Relaxed point defects in Mg3As2 (P-3m1)

Each is one defect in a periodic cell, named by the atoms that it adds and removes. Nearby atoms may have rearranged, and its site needn't be the most stable one. Unless it was free, the lattice is the bulk crystal's, which may come from another functional.

Na in place of one Mg atom (As38Mg56Na, charge -1), relaxed in r2SCAN:
95
Lattice="-2.1307 11.0716 -6.7322 8.5229 7.3811 6.7322 4.2615 0 -13.4644" pbc="T T T"
Mg 2.129 8.575 -15.874
Mg 4.298 12.307 -15.878
As 4.26 9.835 -15.042
As 6.421 13.53 -15.001
Mg 4.265 7.374 -13.466
Mg 2.132 11.073 -13.485
Mg 6.395 11.063 -13.465
Mg 8.537 14.792 -13.466
As 4.261 4.904 -11.894
As 2.161 8.598 -11.925
As 6.4 8.61 -11.891
As 4.259 12.309 -11.896
As 8.513 12.283 -11.891
As 10.64 15.916 -11.847
Mg 4.265 2.415 -11.082
Mg 2.138 6.133 -11.068
Mg 6.378 6.145 -11.061
Mg 0.034 9.82 -11.057
Mg 4.276 9.846 -11.062
Mg 6.398 13.538 -11.062
Mg 8.553 17.25 -11.08
Mg 8.536 9.828 -11.041
Mg 10.645 13.497 -11.033
Mg 4.266 4.89 -9.155
Mg 8.494 4.908 -9.163
Mg 2.177 8.582 -9.172
Mg 6.405 8.601 -9.136
Mg 10.695 8.597 -9.114
Mg 4.265 12.3 -9.144
Mg 8.521 12.283 -9.135
Mg 6.41 16.002 -9.148
As 0.083 9.786 -8.354
As 4.272 2.437 -8.303
As 2.152 6.127 -8.309
As 6.38 6.138 -8.298
As 10.589 6.115 -8.348
As 4.285 9.84 -8.305
As 8.535 9.823 -8.296
As 2.133 13.517 -8.314
As 6.398 13.532 -8.31
As 10.65 13.5 -8.276
As 8.534 17.226 -8.303
Mg 2.14 3.686 -6.732
Mg 6.394 3.692 -6.727
Mg -0.014 7.406 -6.733
Mg 4.256 7.378 -6.735
Mg 8.556 7.38 -6.729
Mg 10.672 11.045 -6.733
Mg 2.102 11.072 -6.737
Mg 6.402 11.073 -6.731
Mg 4.264 14.759 -6.739
Mg 8.518 14.765 -6.735
As 2.124 1.225 -5.163
As 4.259 4.919 -5.156
As 8.525 4.934 -5.152
As 0.008 4.951 -5.191
As 2.123 8.628 -5.17
As 6.373 8.611 -5.161
As 4.277 12.313 -5.168
As 8.506 12.324 -5.158
As 6.385 16.014 -5.162
As 10.575 8.665 -5.112
As 0.069 12.337 -5.118
Mg -0.037 9.854 -4.351
Mg 4.248 2.45 -4.318
Mg 2.137 6.168 -4.331
Mg 6.393 6.151 -4.322
Mg 4.253 9.85 -4.33
Mg 8.481 9.869 -4.294
Mg 2.164 13.543 -4.303
Mg 6.392 13.561 -4.311
Mg 2.105 1.201 -2.387
Mg 4.26 4.912 -2.404
Mg 0.013 4.955 -2.433
Mg 2.122 8.623 -2.425
Mg 6.382 8.605 -2.404
Mg 10.624 8.631 -2.409
Mg 4.28 12.306 -2.405
Mg 8.52 12.318 -2.398
Mg 6.392 16.036 -2.384
As 0.019 2.535 -1.619
As 6.399 6.142 -1.57
As 2.145 6.168 -1.575
As 4.258 9.841 -1.575
As 6.397 13.548 -1.572
As 8.497 9.853 -1.541
Na 0.002 0.001 -0.001
Mg 2.121 3.659 0
Mg 4.264 7.388 -0.001
Mg 8.525 7.378 0.019
Mg 6.393 11.077 0
As 4.238 4.921 1.536
As 6.398 8.616 1.575
Mg 6.36 6.144 2.413
Mg 8.529 9.876 2.408
